Relaxed structures from a DFT study of these cases:
- an O vacancy near the interface of amorphous SiO2 on amorphous InGaZnO4 (model 2)
- an O vacancy with added 2 H near the interface of amorphous SiO2 on amorphous InGaZnO4 (model 2)

They can include metastable forms and reference structures, such as a clean host or a free molecule. Learned potentials proposed many of the starting structures, and made any amorphous part.

A periodic cell (Ga20H2In20O149Si35Zn20), relaxed in r2SCAN:
246
Lattice="11 0 0 0 11 0 0 0 26.7144" pbc="T T T"
In 8.394 5.771 0.074
In 10.993 9.032 0.072
Zn 9.027 1.162 0.239
O 6.988 1.441 0.167
O 3.535 9.042 0.173
O 7.252 3.939 0.528
Zn 10.733 3.516 0.606
O 6.697 6.888 0.734
O 6.806 9.473 0.898
Zn 5.9 0.157 0.988
O 9.742 10.549 0.99
Ga 2.546 10.511 1.112
Zn 2.657 7.557 1.247
O 9.734 7.821 1.308
Zn 2.359 2.538 1.718
O 3.952 6.225 1.674
O 4.227 0.057 1.793
O 9.555 2.414 1.802
O 1.433 9.176 1.816
O 1.03 4.07 2.001
O 9.077 5.328 2.08
O 1.619 0.841 2.161
In 8.49 9.238 2.268
Zn 10.701 6.56 2.353
Zn 10.566 0.72 2.452
In 7.892 3.438 2.579
In 5.71 6.657 2.579
O 1.484 6.831 2.933
O 3.517 3.307 2.98
In 2.827 5.232 3.165
O 6.605 2.006 3.365
O 7.461 7.642 3.436
Ga 4.564 10.257 3.457
O 8.946 10.831 3.536
O 6.748 5.069 3.622
Ga 1.617 8.586 3.636
O 3.526 8.752 3.684
O 6.37 10.201 3.732
In 0.045 3.601 3.764
Ga 8.485 5.989 3.82
Zn 4.821 2.391 4.02
Zn 1.923 0.821 4.247
O 0.182 1.645 4.273
Ga 7.369 0.672 4.427
O 9.142 4.073 4.391
O 4.428 6.251 4.399
O 10.057 6.747 4.413
O 3.853 0.62 4.488
O 0.908 10.015 4.615
O 1.523 4.648 5.046
Zn 6.895 8.679 5.089
Zn 10.09 0.097 5.159
Ga 5.731 5.146 5.309
Ga 3.713 7.709 5.432
O 1.789 7.778 5.53
O 8.64 1.35 5.647
O 4.565 3.653 5.584
O 5.034 9.008 5.91
Ga 2.755 3.648 6.087
In 0.238 6.339 6.105
O 6.651 6.736 6.099
O 8.32 9.572 6.061
O 6.18 0.968 6.22
O 2.406 1.826 6.335
In 9.041 3.256 6.403
O 7.042 4.231 6.374
In 4.333 0.032 6.484
Ga 1.087 9.485 6.457
O 0.007 10.988 6.943
O 3.98 6.693 7.019
O 9.556 5.312 7.101
Zn 6.144 2.711 7.244
O 2.699 9.877 7.238
Zn 7.864 0.418 7.286
Ga 7.738 5.796 7.298
Ga 0.901 1.504 7.42
O 10.886 3.024 7.427
O 10.856 8.325 7.414
Zn 5.579 7.759 7.461
Ga 9.032 8.835 7.549
O 2.773 4.143 7.852
O 8.018 2.314 8.104
O 1.06 6.112 8.169
Ga 2.973 5.958 8.344
O 8.19 7.4 8.334
O 4.39 0.635 8.543
Zn 3.373 2.462 8.633
Zn -0.001 4.519 8.671
O 8.377 10.144 8.743
O 5.277 3.09 8.946
O 5.446 8.869 8.94
O 7.2 5.213 9.028
O 1.714 1.506 9.106
Ga 0.639 7.819 9.199
In 3.516 9.71 9.155
O 2.564 7.747 9.518
Ga 8.542 2.737 9.805
O 4.177 5.754 9.791
Ga 8.688 6.175 9.818
Ga 5.661 4.637 9.913
O 0.52 9.596 9.974
Zn 9.838 10.584 9.983
O 9.922 1.533 10.142
O 9.498 4.394 10.164
O 10.311 7.084 10.223
In 7.028 9.011 10.255
In 5.253 1.298 10.363
Ga 0.647 2.009 10.497
O 1.081 3.817 10.773
O 7.236 2.094 10.947
O 3.456 10.662 11.009
Ga 3.632 7.092 11.085
O 7.87 7.189 11.144
O 4.156 2.872 11.312
O 6.074 10.608 11.344
O 8.744 9.78 11.478
Ga 2.706 3.921 11.701
O 6.238 4.808 11.675
O 5.242 7.948 11.667
In 1.536 10.116 11.726
Zn 10.626 4.659 11.934
O 0.888 1.109 12.062
O 3.02 5.702 12.226
In 9.652 7.967 12.235
O 2.683 8.293 12.25
In 7.678 0.536 12.333
Zn 5.601 3.305 12.698
In 6.537 6.602 12.666
In 4.387 9.685 12.689
O 10.784 6.305 12.844
Zn 1.506 7.005 13.2
O 0.284 9.053 13.279
O 2.308 3.545 13.445
O 6.154 1.661 13.464
O 10.283 3.418 13.61
O 8.105 7.56 13.796
O 2.389 10.521 13.767
O 8.937 0.599 13.865
In 0.919 2.042 13.905
H 5.113 4.075 14.075
H 8.447 5.027 14.078
In 3.573 5.039 14.282
O 5.234 6.603 14.305
O 5.444 10.348 14.297
Si 1.118 9.838 14.473
Si 5.55 0.883 14.773
Si 9.303 4.031 14.763
O 0.138 0.035 15.008
O 2.303 6.539 15.064
O 4.135 1.561 15.218
Si 9.5 10.893 15.161
O 8.252 2.978 15.411
Si 8.206 8.005 15.36
O 9.061 9.364 15.389
Si 5.316 7.352 15.745
O 1.439 8.893 15.733
O 1.597 2.351 15.764
O 4.053 8.355 15.866
O 6.554 1.08 16.044
O 10.093 4.696 16.038
O 6.699 8.131 15.958
Si 2.546 7.781 16.102
Si 3.12 2.368 16.172
O 3.739 3.953 16.256
O 8.965 6.977 16.323
O 9.133 0.715 16.496
Si 7.936 1.796 16.48
O 5.076 6.157 16.832
Si 9.479 5.707 17.159
Si 4.618 4.729 17.422
O 3.157 1.862 17.697
O 2.434 7.476 17.677
O 5.901 3.881 17.832
O 7.929 2.375 17.988
O 8.252 5.019 17.959
O 10.541 6.204 18.262
O 0.723 0.777 18.46
Si 7.368 3.788 18.514
O 3.663 4.866 18.69
Si 2.011 1.751 18.821
Si 2.539 7.914 19.232
O 1.421 3.188 19.278
O 9.857 9.756 19.317
O 2.941 9.461 19.462
Si 10.834 0.046 19.613
Si 10.85 6.547 19.818
O 1.124 7.529 19.893
O 2.871 1.077 20.024
O 3.649 7.07 20.034
O 7.31 3.809 20.124
Si 3.809 5.479 20.182
O 9.893 1.129 20.393
O 9.68 7.42 20.54
O 0.128 5.128 20.571
Si 2.534 10.593 20.559
Si 1.28 3.985 20.684
Si 9.281 8.986 20.672
O 0.937 10.512 20.688
O 5.266 5.279 20.776
O 7.687 9.056 21.015
O 2.667 4.75 21.057
Si 6.486 4.43 21.374
Si 9.379 0.597 21.845
O 1.012 2.846 21.803
O 9.806 9.985 21.899
O 7.758 0.546 21.964
O 3.182 10.436 22.001
O 7.386 5.43 22.234
O 5.846 3.243 22.26
Si 7.23 10.015 22.274
O 5.641 9.874 22.364
O 10.04 1.534 22.979
Si 4.38 10.604 23.045
Si 0.477 2.264 23.201
O 4.834 1.109 23.392
O 9.645 4.981 23.403
O 8.809 7.39 23.374
Si 8.274 5.855 23.512
Si 5.288 2.63 23.624
O 7.829 9.717 23.76
O 1.393 1.208 24.043
O 3.945 3.378 24.2
O 0.505 3.484 24.247
O 0.953 6.014 24.287
Si 8.871 8.644 24.398
O 3.874 9.925 24.412
Si 10.797 4.896 24.505
O 6.449 2.8 24.757
O 3.226 7.348 24.826
O 10.309 9.152 24.849
O 7.556 5.598 24.907
Si 2.059 6.379 25.409
Si 4.004 8.66 25.394
O 5.589 8.328 25.453
Si 1.213 1.262 25.668
Si 3.463 3.529 25.733
O 8.169 8.136 25.804
O 2.747 4.961 25.938
O 10.241 4.915 26.05
O 10.793 1.831 26.203
O 2.387 2.358 26.268
O 1.538 10.802 26.273
Si 6.369 2.897 26.377
Si 6.741 8.238 26.549
O 1.298 7.154 26.605
O 4.765 3.181 26.682

A periodic cell (Ga20H2In20O149Si35Zn20), relaxed in r2SCAN:
246
Lattice="11 0 0 0 11 0 0 0 26.7144" pbc="T T T"
In 8.402 5.8 0.096
In 0.001 9.025 0.073
Zn 9.015 1.149 0.225
O 6.981 1.456 0.159
O 3.535 9.055 0.17
O 7.234 3.965 0.538
Zn 10.709 3.512 0.614
O 6.702 6.92 0.742
O 6.799 9.501 0.91
Zn 5.905 0.196 1.035
O 9.74 10.535 0.979
Ga 2.539 10.524 1.111
Zn 2.668 7.572 1.258
O 9.727 7.791 1.284
Zn 2.333 2.545 1.729
O 3.947 6.227 1.679
O 4.216 0.061 1.802
O 9.521 2.4 1.778
O 1.429 9.181 1.813
O 0.999 4.074 2.018
O 9.064 5.32 2.085
O 1.604 0.845 2.158
Zn 10.699 6.535 2.343
In 8.489 9.211 2.255
Zn 10.547 0.719 2.435
In 7.871 3.428 2.569
In 5.703 6.655 2.581
O 1.475 6.832 2.931
O 3.514 3.32 2.962
In 2.816 5.236 3.175
O 6.567 1.979 3.316
O 7.449 7.633 3.445
Ga 4.531 10.251 3.464
O 8.915 10.805 3.516
O 6.724 5.059 3.624
Ga 1.599 8.586 3.634
O 3.506 8.741 3.688
O 6.333 10.175 3.739
In 0.036 3.603 3.794
Ga 8.469 5.977 3.818
Zn 4.792 2.377 4.011
O 0.131 1.631 4.239
Zn 1.886 0.825 4.258
Ga 7.331 0.651 4.389
O 9.112 4.065 4.371
O 4.403 6.249 4.409
O 10.047 6.739 4.392
O 3.823 0.617 4.483
O 0.884 10.011 4.609
Zn 10.052 0.093 5.134
O 1.518 4.64 5.058
Zn 6.844 8.672 5.097
Ga 5.696 5.134 5.305
Ga 3.683 7.706 5.445
O 1.762 7.778 5.527
O 8.586 1.337 5.601
O 4.537 3.631 5.586
O 4.988 9.01 5.944
Ga 2.73 3.607 6.115
In 0.219 6.338 6.083
O 6.604 6.733 6.098
O 8.267 9.572 6.072
O 6.123 0.963 6.203
O 2.334 1.788 6.275
In 8.977 3.239 6.363
O 7.003 4.227 6.38
In 4.254 0.073 6.503
Ga 1.05 9.482 6.453
O 10.942 10.969 6.918
O 9.504 5.321 7.048
O 3.926 6.676 7.034
Zn 7.806 0.381 7.241
Zn 6.09 2.692 7.222
O 10.854 3.029 7.307
Ga 7.69 5.797 7.296
O 2.65 9.871 7.256
Ga 0.841 1.489 7.394
O 10.827 8.308 7.404
Zn 5.53 7.736 7.466
Ga 9.015 8.833 7.54
O 2.757 4.112 7.873
O 7.991 2.253 8.063
O 1.019 6.095 8.159
O 8.171 7.4 8.327
Ga 2.922 5.935 8.356
O 4.365 0.612 8.573
Zn 10.887 4.521 8.555
O 8.335 10.125 8.746
Zn 3.281 2.507 8.851
O 5.349 3.078 8.957
O 7.096 5.277 9.037
O 5.378 8.735 9.018
O 1.596 1.479 9.075
Ga 0.594 7.793 9.196
In 3.503 9.698 9.16
O 2.507 7.738 9.568
Ga 8.563 2.672 9.736
O 4.08 5.73 9.84
Ga 8.663 6.139 9.786
Ga 5.586 4.642 9.903
O 9.459 4.359 9.957
O 0.436 9.554 9.973
Zn 9.783 10.574 10.002
O 9.919 1.497 10.126
O 10.259 7.066 10.218
In 7.032 8.976 10.198
In 5.258 1.351 10.365
Ga 0.635 1.992 10.535
O 3.653 2.646 10.812
O 7.291 2.025 10.969
O 0.946 3.761 11.022
O 3.391 10.57 11.04
Ga 3.562 7.075 11.137
O 7.804 7.128 11.119
O 6.014 10.588 11.262
O 8.685 9.708 11.496
Ga 2.692 3.876 11.694
O 5.926 4.706 11.749
In 1.477 10.047 11.7
O 5.167 7.893 11.823
O 0.826 1.022 12.074
Zn 10.4 4.51 12.103
In 9.623 7.892 12.205
O 2.945 5.652 12.285
O 2.63 8.255 12.338
H 8.612 4.1 12.398
In 7.54 0.321 12.452
Zn 7.162 3.37 12.481
In 6.506 6.506 12.632
In 4.348 9.699 12.717
O 10.735 6.251 12.845
Zn 1.434 6.942 13.206
O 0.258 9.037 13.274
O 2.772 3.297 13.445
O 6.281 1.972 13.492
O 8.118 7.379 13.771
O 2.36 10.572 13.798
In 1.195 1.893 13.895
O 10.659 3.381 13.885
O 8.826 0.465 13.958
O 5.685 10.564 14.059
In 3.528 4.997 14.283
H 8.828 5.013 14.435
O 5.338 6.158 14.404
Si 1.1 9.807 14.464
Si 5.702 1.063 14.716
Si 9.665 3.97 15.022
O 2.244 6.429 15.107
O 0.112 10.967 15.05
O 4.223 1.477 15.238
Si 9.482 10.751 15.207
Si 8.249 7.837 15.327
O 9.128 9.181 15.362
O 8.601 2.877 15.582
O 4.107 8.185 15.616
Si 5.371 7.17 15.711
O 1.499 8.841 15.682
O 1.743 2.365 15.768
O 6.708 8.033 15.825
O 6.636 1.198 16.041
Si 2.59 7.72 16.044
Si 3.264 2.354 16.18
O 3.993 3.917 16.175
O 10.391 4.644 16.332
O 8.925 6.8 16.343
O 9.098 0.473 16.599
Si 8.072 1.717 16.572
O 5.156 6.165 16.956
Si 9.595 5.681 17.292
Si 4.766 4.679 17.443
O 2.576 7.541 17.638
O 3.269 1.94 17.73
O 6.064 3.87 17.869
O 8.029 2.276 18.089
O 8.439 4.925 18.132
O 10.582 6.392 18.339
O 0.807 0.824 18.444
Si 7.504 3.705 18.61
O 3.74 4.776 18.659
Si 2.091 1.799 18.828
Si 2.68 7.944 19.205
O 1.482 3.224 19.297
O 9.917 9.804 19.327
O 3.085 9.486 19.458
Si 10.912 0.085 19.596
Si 10.97 6.64 19.888
O 3.796 7.052 19.937
O 1.283 7.569 19.905
O 2.941 1.105 20.025
Si 3.909 5.462 20.126
O 7.395 3.701 20.215
O 9.994 1.185 20.382
Si 2.619 10.612 20.542
O 0.226 5.191 20.588
O 1.022 10.506 20.637
Si 1.364 4.032 20.699
O 5.376 5.25 20.687
O 9.842 7.513 20.662
Si 9.374 9.059 20.71
O 2.764 4.789 21.039
O 7.775 9.106 21.032
Si 6.532 4.399 21.397
Si 9.437 0.676 21.829
O 1.096 2.909 21.829
O 7.814 0.604 21.933
O 9.889 10.079 21.915
O 3.238 10.456 21.994
O 5.809 3.261 22.276
O 7.397 5.42 22.264
Si 7.291 10.076 22.272
O 5.702 9.921 22.361
O 10.069 1.635 22.958
Si 4.425 10.617 23.052
Si 0.519 2.321 23.21
O 4.857 1.119 23.431
O 9.661 5.021 23.423
O 8.774 7.424 23.378
Si 8.28 5.88 23.534
Si 5.278 2.649 23.649
O 7.89 9.791 23.759
O 1.404 1.236 24.046
O 3.925 3.382 24.215
O 0.534 3.526 24.27
O 0.961 6.048 24.297
Si 8.882 8.674 24.405
O 3.892 9.922 24.397
Si 10.809 4.93 24.527
O 6.447 2.846 24.766
O 3.241 7.353 24.831
O 10.338 9.134 24.845
O 7.569 5.627 24.932
Si 2.071 6.395 25.42
Si 4.012 8.67 25.397
O 5.596 8.344 25.453
Si 1.208 1.273 25.67
Si 3.451 3.537 25.751
O 8.168 8.193 25.809
O 2.746 4.974 25.953
O 10.25 4.936 26.07
O 10.78 1.834 26.191
O 2.372 2.372 26.284
O 1.54 10.812 26.267
Si 6.362 2.918 26.387
O 1.311 7.168 26.616
Si 6.741 8.27 26.557
O 4.756 3.184 26.692

A periodic cell (Ga20H2In20O149Si35Zn20), relaxed in r2SCAN:
246
Lattice="11 0 0 0 11 0 0 0 26.7144" pbc="T T T"
In 8.399 5.8 0.103
In 10.991 9.027 0.081
Zn 9.019 1.156 0.237
O 6.984 1.462 0.164
O 3.528 9.054 0.166
O 7.237 3.966 0.55
Zn 10.716 3.517 0.613
O 6.696 6.918 0.748
O 6.794 9.499 0.91
Zn 5.903 0.195 1.021
O 9.736 10.541 0.995
Ga 2.539 10.521 1.111
Zn 2.66 7.568 1.252
O 9.716 7.801 1.3
Zn 2.339 2.54 1.726
O 3.941 6.227 1.681
O 4.22 0.055 1.799
O 9.53 2.412 1.792
O 1.428 9.178 1.813
O 1.007 4.07 2.015
O 9.066 5.323 2.102
O 1.612 0.842 2.165
In 8.473 9.221 2.27
Zn 10.551 0.718 2.445
Zn 10.684 6.549 2.364
In 7.873 3.427 2.585
In 5.699 6.646 2.586
O 1.466 6.831 2.932
O 3.514 3.317 2.965
In 2.806 5.232 3.171
O 6.579 1.979 3.339
O 7.444 7.627 3.454
Ga 4.54 10.244 3.457
O 8.908 10.812 3.534
O 6.726 5.054 3.634
Ga 1.599 8.583 3.635
O 3.507 8.738 3.691
O 6.341 10.172 3.745
In 0.024 3.596 3.779
Ga 8.465 5.976 3.837
Zn 4.796 2.372 4.004
O 0.127 1.628 4.238
Zn 1.892 0.824 4.269
Ga 7.331 0.654 4.427
O 9.116 4.068 4.401
O 4.404 6.239 4.408
O 10.035 6.739 4.428
O 3.84 0.608 4.484
O 0.888 10.007 4.609
Zn 10.053 0.084 5.137
O 1.505 4.636 5.051
Zn 6.856 8.666 5.104
Ga 5.699 5.125 5.314
Ga 3.68 7.698 5.438
O 1.756 7.765 5.532
O 8.605 1.343 5.637
O 4.541 3.62 5.583
O 4.999 8.991 5.94
Ga 2.726 3.594 6.082
In 0.209 6.326 6.115
O 6.609 6.719 6.118
O 8.278 9.557 6.084
O 6.155 0.94 6.202
O 2.307 1.783 6.234
In 8.997 3.246 6.404
O 7.008 4.218 6.394
In 4.287 0.035 6.49
Ga 1.054 9.471 6.452
O 10.94 10.956 6.915
O 3.927 6.669 7.023
O 9.509 5.309 7.127
Zn 6.107 2.668 7.217
O 2.661 9.861 7.24
Zn 7.842 0.387 7.275
Ga 7.69 5.786 7.322
Ga 0.836 1.481 7.374
O 10.851 3.026 7.393
O 10.836 8.307 7.429
Zn 5.526 7.733 7.472
Ga 9.02 8.824 7.559
O 2.738 4.083 7.842
O 7.998 2.27 8.111
O 1.025 6.097 8.182
Ga 2.905 5.905 8.314
O 8.164 7.395 8.354
O 4.393 0.594 8.548
Zn 10.954 4.499 8.668
Zn 3.29 2.465 8.796
O 8.355 10.123 8.762
O 5.329 3.051 8.931
O 1.619 1.409 9.036
O 5.388 8.738 9.021
O 7.128 5.231 9.068
Ga 0.618 7.821 9.223
In 3.505 9.705 9.152
O 2.52 7.784 9.592
Ga 8.569 2.704 9.786
Ga 5.544 4.635 9.836
O 4.024 5.714 9.789
Ga 8.69 6.143 9.806
O 0.463 9.573 10.015
Zn 9.812 10.589 10.008
O 9.935 1.522 10.131
O 9.476 4.374 10.143
O 10.286 7.068 10.228
In 7.04 8.937 10.224
In 5.235 1.33 10.383
Ga 0.681 2.005 10.475
O 3.595 2.559 10.772
O 1.061 3.808 10.84
O 3.472 10.594 11.039
O 7.301 2.136 11.05
Ga 3.601 7.087 11.121
O 7.828 7.108 11.135
O 6.075 10.599 11.262
O 8.709 9.72 11.492
Ga 2.818 3.943 11.603
O 5.585 4.676 11.679
In 1.547 10.097 11.718
O 5.248 7.824 11.794
O 0.838 1.061 12.019
Zn 10.687 4.624 12.01
O 2.886 5.717 12.248
In 9.624 7.92 12.223
In 7.603 0.387 12.408
O 2.723 8.325 12.359
Zn 6.832 3.421 12.556
In 6.571 6.337 12.633
In 4.46 9.65 12.676
O 10.786 6.307 12.849
H 7.76 4.675 12.96
Zn 1.459 7.073 13.231
O 0.304 9.048 13.292
O 6.152 1.864 13.421
O 2.798 3.355 13.363
O 10.648 3.412 13.739
In 1.254 1.918 13.826
O 8.133 7.422 13.764
O 2.305 10.699 13.795
O 8.815 0.488 13.958
O 5.63 10.49 14.145
In 3.492 5.052 14.255
H 8.962 5.109 14.387
O 5.312 6.182 14.393
Si 1.096 9.877 14.483
Si 5.634 1.015 14.714
Si 9.708 4 14.944
O 0.083 0.001 15.073
O 2.241 6.5 15.102
O 4.17 1.478 15.242
Si 9.461 10.778 15.215
Si 8.273 7.848 15.321
O 9.12 9.213 15.381
O 8.61 2.917 15.481
O 4.133 8.223 15.631
O 1.719 2.472 15.699
Si 5.377 7.182 15.705
O 1.55 8.928 15.696
O 6.739 7.996 15.853
O 6.612 1.272 15.988
Si 2.612 7.779 16.052
Si 3.227 2.398 16.156
O 3.978 3.944 16.155
O 10.421 4.611 16.299
O 9.011 6.815 16.3
Si 8.057 1.786 16.504
O 9.056 0.524 16.584
O 5.126 6.188 16.953
Si 9.636 5.672 17.25
Si 4.742 4.703 17.43
O 2.576 7.574 17.642
O 3.202 1.968 17.699
O 6.047 3.908 17.861
O 8.029 2.345 18.02
O 8.436 4.969 18.08
O 10.622 6.354 18.32
O 0.772 0.836 18.435
Si 7.5 3.756 18.575
O 3.718 4.782 18.651
Si 2.05 1.815 18.817
Si 2.673 7.954 19.214
O 1.442 3.234 19.298
O 9.899 9.809 19.319
O 3.085 9.492 19.481
Si 10.89 0.092 19.591
Si 10.966 6.637 19.873
O 3.78 7.048 19.945
O 1.27 7.579 19.904
O 2.921 1.121 19.998
Si 3.892 5.457 20.123
O 7.404 3.742 20.184
O 9.97 1.185 20.385
Si 2.606 10.633 20.54
O 0.214 5.202 20.605
O 9.819 7.507 20.624
O 1.009 10.521 20.628
Si 1.343 4.036 20.704
O 5.357 5.238 20.689
Si 9.357 9.054 20.695
O 2.75 4.781 21.038
O 7.759 9.099 21.026
Si 6.533 4.404 21.383
Si 9.424 0.666 21.831
O 1.077 2.908 21.832
O 7.802 0.595 21.939
O 9.876 10.067 21.907
O 3.225 10.509 21.997
O 5.837 3.248 22.267
O 7.386 5.427 22.263
Si 7.276 10.066 22.268
O 5.685 9.918 22.352
O 10.06 1.618 22.964
Si 4.419 10.627 23.052
Si 0.506 2.315 23.213
O 4.877 1.118 23.448
O 9.648 5.008 23.425
O 8.782 7.417 23.383
Si 8.272 5.876 23.535
Si 5.297 2.652 23.646
O 7.873 9.775 23.756
O 1.398 1.235 24.047
O 3.942 3.387 24.209
O 0.521 3.519 24.275
O 0.951 6.043 24.295
Si 8.874 8.67 24.406
O 3.884 9.919 24.39
Si 10.799 4.925 24.527
O 6.46 2.855 24.769
O 3.232 7.353 24.827
O 7.564 5.628 24.936
O 10.325 9.144 24.853
Si 2.063 6.393 25.415
Si 4.005 8.669 25.392
O 5.59 8.342 25.455
Si 1.209 1.274 25.672
Si 3.457 3.538 25.742
O 8.162 8.186 25.812
O 2.744 4.972 25.943
O 10.242 4.937 26.072
O 10.784 1.836 26.202
O 2.379 2.37 26.277
O 1.536 10.813 26.27
Si 6.367 2.924 26.389
O 1.303 7.165 26.612
Si 6.735 8.266 26.559
O 4.76 3.189 26.689

A periodic cell (Ga20H2In20O149Si35Zn20, charge +2), relaxed in r2SCAN:
246
Lattice="11 0 0 0 11 0 0 0 26.7144" pbc="T T T"
In 10.978 9.026 0.029
In 8.396 5.874 0.124
O 3.464 9.082 0.07
Zn 9.01 1.171 0.233
O 6.982 1.508 0.188
Zn 10.708 3.54 0.615
O 7.212 4.015 0.586
O 6.623 6.95 0.729
Zn 5.853 0.215 0.924
O 6.732 9.515 0.91
O 9.719 10.534 0.974
Ga 2.52 10.509 1.079
Zn 2.668 7.567 1.198
O 9.699 7.774 1.243
Zn 2.353 2.534 1.716
O 3.914 6.237 1.727
O 4.205 0.036 1.778
O 9.556 2.417 1.843
O 1.451 9.149 1.816
O 1.016 4.061 2.031
O 9.065 5.339 2.116
O 1.599 0.832 2.157
In 8.456 9.21 2.202
Zn 10.689 6.569 2.348
Zn 10.555 0.692 2.423
In 7.872 3.45 2.571
In 5.689 6.657 2.594
O 3.481 3.284 3.033
O 1.448 6.81 2.989
In 2.789 5.212 3.188
O 6.593 2.002 3.367
O 7.441 7.643 3.434
Ga 4.549 10.243 3.434
O 8.94 10.775 3.514
Ga 1.663 8.563 3.628
O 6.729 5.07 3.66
O 3.562 8.716 3.725
In 0.009 3.531 3.758
Ga 8.469 5.995 3.833
O 6.338 10.181 3.799
Zn 4.808 2.362 4.034
Zn 1.905 0.778 4.211
Ga 7.392 0.64 4.339
O 0.155 1.582 4.298
O 9.122 4.059 4.406
O 10.024 6.771 4.438
O 3.833 0.592 4.483
O 4.402 6.207 4.477
O 0.935 9.959 4.635
Zn 10.066 0.038 5.143
O 1.514 4.582 5.101
Zn 6.873 8.669 5.098
Ga 5.722 5.111 5.333
Ga 3.728 7.657 5.51
O 8.579 1.295 5.633
O 4.572 3.593 5.648
O 1.828 7.729 5.586
In 0.274 6.286 6.036
O 5.01 8.967 6.014
Ga 2.753 3.553 6.128
O 6.668 6.746 6.114
O 8.292 9.56 6.093
O 6.098 0.974 6.324
O 2.383 1.73 6.358
In 8.957 3.206 6.371
In 4.255 0.031 6.493
O 7.017 4.234 6.452
Ga 1.104 9.426 6.465
O 10.948 10.891 6.939
O 9.56 5.297 7.071
O 4.01 6.624 7.177
Zn 7.781 0.38 7.253
Zn 6.062 2.705 7.277
O 10.822 2.962 7.332
Ga 7.775 5.83 7.28
O 2.679 9.822 7.319
Ga 0.826 1.437 7.375
O 10.895 8.26 7.447
Zn 5.616 7.729 7.502
Ga 9.112 8.865 7.531
O 2.8 4.001 7.921
O 8.005 2.273 8.161
O 1.078 6.04 8.182
Ga 2.954 5.805 8.403
O 8.312 7.424 8.372
Zn 10.872 4.496 8.489
O 4.362 0.55 8.606
O 8.434 10.168 8.75
Zn 3.253 2.305 8.82
O 7.123 5.378 9.02
O 1.509 1.415 9.091
O 5.332 3.042 9.079
O 5.494 8.726 9.07
Ga 0.654 7.715 9.197
In 3.582 9.591 9.176
O 2.595 7.623 9.662
Ga 8.562 2.708 9.84
Ga 8.692 6.189 9.827
Ga 5.736 4.631 9.902
Zn 9.932 10.645 9.926
O 0.487 9.467 9.991
O 9.486 4.398 10.051
O 3.966 5.379 10.092
In 7.178 9.045 10.192
In 5.32 1.213 10.34
O 10.432 6.879 10.326
O 9.915 1.553 10.358
Ga 0.677 2.095 10.566
O 3.528 2.307 10.935
O 1.22 3.865 10.895
O 7.232 2.127 11.074
O 3.508 10.478 11.079
O 7.908 7.232 11.166
Ga 3.084 4.119 11.333
Ga 3.462 7.079 11.297
O 6.166 10.559 11.395
Zn 10.927 5.158 11.537
O 8.846 9.811 11.473
O 6.317 4.8 11.677
In 1.526 10.067 11.682
O 5.136 7.765 11.84
O 1.078 1.118 12.052
In 9.668 8.049 12.304
In 7.802 0.49 12.377
O 2.695 5.703 12.365
O 2.636 8.324 12.476
Zn 6.071 3.217 12.637
In 6.613 6.579 12.721
In 4.469 9.583 12.751
O 4.105 3.556 12.969
O 10.73 6.388 12.964
In 2.716 1.791 13.114
O 0.314 9.264 13.318
Zn 1.395 7.124 13.466
O 6.307 1.643 13.591
H 9.958 2.389 13.685
O 10.048 3.365 13.713
O 8.137 7.605 13.805
O 2.486 10.729 13.803
O 9.134 0.723 13.857
H 8.337 5.104 14.212
In 3.479 5.051 14.281
O 5.496 10.345 14.338
O 5.369 6.227 14.435
Si 1.184 10.022 14.516
O 2.194 3.134 14.707
Si 5.633 0.855 14.859
Si 9.167 4.075 14.887
O 4.145 1.529 15.147
O 2.247 6.473 15.196
Si 9.596 10.986 15.206
O 0.218 0.061 15.258
O 9.026 9.471 15.327
Si 8.254 8.066 15.373
O 8.085 3.055 15.539
O 1.625 8.935 15.614
O 4.142 8.195 15.705
Si 5.414 7.202 15.775
Si 3.174 2.623 15.886
O 6.723 8.105 15.897
O 10.044 4.732 16.092
Si 2.623 7.783 16.116
O 6.499 1.097 16.205
O 4.086 3.987 16.193
O 9.028 7.068 16.358
O 9.095 0.779 16.508
Si 7.899 1.837 16.608
O 5.232 6.197 17.025
O 2.455 2.083 17.17
Si 9.487 5.779 17.221
Si 4.754 4.743 17.513
O 2.529 7.604 17.696
O 5.966 3.864 18.026
O 8.263 5.085 18.025
O 8.002 2.408 18.108
O 0.453 0.849 18.347
O 10.576 6.25 18.298
Si 1.731 1.836 18.588
O 3.625 4.825 18.633
Si 7.461 3.827 18.655
O 1.25 3.233 19.234
Si 2.586 7.946 19.287
O 9.809 9.773 19.331
O 2.844 1.109 19.517
Si 10.733 0.099 19.597
O 3.03 9.468 19.557
Si 10.871 6.598 19.863
O 1.147 7.58 19.899
O 3.653 7.009 20.036
Si 3.788 5.413 20.154
O 7.444 3.856 20.259
O 9.812 1.168 20.404
Si 2.562 10.773 20.402
O 0.124 5.181 20.622
O 9.694 7.456 20.577
O 0.966 10.669 20.574
Si 1.219 3.98 20.679
O 5.256 5.163 20.698
Si 9.26 9.011 20.7
O 2.649 4.674 21.012
O 7.666 9.067 21.028
Si 6.471 4.419 21.436
O 0.968 2.824 21.782
O 3.246 10.935 21.836
Si 9.324 0.625 21.859
O 9.809 10.028 21.896
O 7.705 0.562 21.952
O 5.829 3.199 22.279
O 7.236 5.48 22.346
O 5.567 9.911 22.286
Si 7.161 10.039 22.255
O 9.984 1.558 22.993
Si 4.344 10.695 22.984
Si 0.427 2.275 23.197
O 9.552 5.004 23.437
O 8.745 7.425 23.394
O 4.933 1.074 23.589
Si 8.197 5.901 23.573
Si 5.306 2.636 23.681
O 7.759 9.753 23.743
O 1.347 1.229 24.048
O 3.932 3.364 24.212
O 0.446 3.507 24.227
O 3.703 9.848 24.197
O 0.892 6.025 24.288
Si 8.803 8.694 24.397
Si 10.731 4.911 24.511
O 6.463 2.915 24.795
O 3.203 7.31 24.803
O 10.25 9.195 24.833
O 7.517 5.679 24.992
Si 3.931 8.682 25.289
Si 2.021 6.367 25.392
O 5.532 8.434 25.405
Si 1.169 1.279 25.669
Si 3.436 3.528 25.738
O 8.102 8.228 25.817
O 2.7 4.952 25.938
O 10.204 4.93 26.07
O 10.757 1.859 26.217
O 2.362 2.352 26.28
O 1.471 10.812 26.274
Si 6.354 2.973 26.411
Si 6.657 8.296 26.53
O 1.281 7.158 26.599
O 4.735 3.2 26.705
